Relaxed structures: Al0.0625Ga0.9375As0.5Sb0.5/In0.0625Al0.9375As on In0.05Ga0.95As(001)

Each layer is strained to the substrate's lattice, and an alloy is one quasirandom cell.

Bulk Al0.0625Ga0.9375As0.5Sb0.5, strained in its (001) plane (1 Al, 8 As, 15 Ga and 8 Sb atoms), relaxed in r2SCAN+rVV10:
32
Lattice="8.0228 0 0 0 8.0228 0 0 0 12.1218" pbc="T T T"
Ga 4.017 4.017 0.541
Ga 0.003 3.886 0.643
Ga 4.094 0.007 0.66
Al 7.906 0.117 0.759
Sb 2.029 0.037 2.243
As 5.972 0.055 2.219
Sb 2.045 3.965 2.221
Sb 5.987 3.985 2.218
Ga 6.016 6.135 3.668
Ga 5.919 1.913 3.794
Ga 1.998 6.005 3.79
Ga 2.129 2.005 3.916
Sb 4.048 6.037 5.34
As 4.064 1.957 5.369
Sb 7.998 1.975 5.36
Sb 7.979 6.056 5.355
Ga 4.117 3.904 6.812
Ga 4.017 0.079 6.924
Ga 7.901 4.014 6.928
Ga 0.004 0.005 7.034
As 2.044 0.039 8.392
As 5.987 0.024 8.386
Sb 2.036 3.993 8.369
As 5.969 3.977 8.387
Ga 6.003 1.998 9.844
Ga 5.927 6.015 9.753
Ga 2.115 6.123 9.849
Ga 2.01 1.92 9.936
As 4.037 1.975 11.312
As 7.988 1.959 11.296
Sb 8.001 6.039 11.321
As 4.052 6.058 11.308

Bulk In0.0625Al0.9375As, strained in its (001) plane (In0.0625Al0.9375As), relaxed in r2SCAN+rVV10:
{"group": "P-4m2", "cell": {"a": 8.023, "c": 11.416}, "sites": [["Al", "1a", 0, 0, 0], ["Al", "1c", 0.5, 0.5, 0.5], ["Al", "1d", 0, 0, 0.5], ["Al", "2g", 0, 0.5, 0.0001], ["Al", "2g", 0, 0.5, 0.5002], ["Al", "8l", 0.2478, 0.2484, 0.7479], ["As", "4j", 0, 0.2486, 0.377], ["As", "4j", 0, 0.2501, 0.875], ["As", "4k", 0.2379, 0.5, 0.1326], ["As", "4k", 0.2499, 0.5, 0.6249], ["In", "1b", 0.5, 0.5, 0]]}

A superlattice of the two layers (24 Al, 34 As, 22 Ga, 2 In and 14 Sb atoms), relaxed in r2SCAN:
96
Lattice="8.0228 0 0 0 8.0228 0 0 0 35.3231" pbc="T T T"
Ga 4.068 0.001 0.725
Al 7.936 0.019 0.725
Ga 4.015 4.015 0.687
Ga 8.019 3.973 0.676
As 6.002 0.035 2.208
Sb 2.006 0.024 2.287
Sb 2.013 3.982 2.289
Sb 6.014 4 2.287
Ga 6.019 6.156 3.705
Ga 5.956 1.89 3.796
Ga 2 6.013 3.846
Ga 2.111 2.002 3.94
As 4.076 1.954 5.355
Sb 8 1.968 5.392
Sb 4.055 6.042 5.37
Sb 7.976 6.062 5.388
Ga 4.121 3.895 6.814
Ga 4.019 0.09 6.93
Ga 7.899 4.014 6.94
Ga 0.007 0.004 7.053
As 2.046 0.042 8.392
As 5.989 0.029 8.385
Sb 2.037 3.989 8.371
As 5.969 3.975 8.389
Ga 5.937 6.019 9.74
Ga 6.008 1.996 9.836
Ga 2.114 6.127 9.839
Ga 2.006 1.915 9.934
As 4.04 1.962 11.283
As 7.984 1.954 11.289
Sb 8.002 6.042 11.317
As 4.059 6.07 11.277
Ga 4.014 4.017 12.588
Ga 4.103 0.006 12.763
Ga 0.004 3.881 12.752
Al 7.89 0.12 12.878
Sb 2.034 0.041 14.326
Sb 2.075 3.958 14.279
Sb 5.955 3.981 14.271
As 5.96 0.06 14.351
Ga 5.978 6.099 15.746
Ga 2.02 5.995 15.835
Ga 5.878 1.955 15.892
Ga 2.171 2.013 15.98
Sb 8.013 2.079 17.349
Sb 7.985 5.94 17.348
Sb 4.027 6.03 17.438
As 4.048 1.989 17.517
Al 4.016 0.075 19.028
Al 4.035 3.933 18.995
In 0.007 0.001 19.085
Al 7.998 4.005 19.073
As 2.024 4 20.429
As 5.995 3.997 20.475
As 2.124 0.014 20.554
As 5.908 0.013 20.556
Al 2.019 2.032 21.906
Al 6.002 2.02 21.922
Al 2.038 5.994 21.88
Al 5.986 6.003 21.895
As 0.004 2.009 23.299
As 4.007 2.021 23.327
As 0.004 6.015 23.266
As 4.008 6.004 23.322
Al 4.008 0 24.713
Al 0 4.02 24.699
Al 4.01 4.013 24.716
Al 0.002 8.016 24.698
As 2.012 4.014 26.1
As 6.01 4.014 26.099
As 2.002 8.021 26.12
As 6.019 8.022 26.118
Al 2.02 2.019 27.511
Al 6.001 2.02 27.513
Al 2.019 6.005 27.513
Al 6.001 6.004 27.515
As 0.001 2.106 28.867
As 0 5.92 28.867
As 4.008 6.016 28.948
As 4.008 2.007 28.952
In 8.021 0.001 30.366
Al 0.006 4.013 30.37
Al 4.002 4.015 30.369
Al 4.01 8.019 30.363
As 2.004 4.016 31.803
As 6.015 4.015 31.769
As 2.104 8.018 31.867
As 5.916 8.017 31.864
Al 2.023 2.011 33.224
Al 5.995 2.027 33.198
Al 2.012 6.013 33.243
Al 6.011 5.993 33.217
As 4.022 2.012 34.629
As 8.007 1.983 34.583
As 4.024 6.016 34.631
As 8.01 6.023 34.636
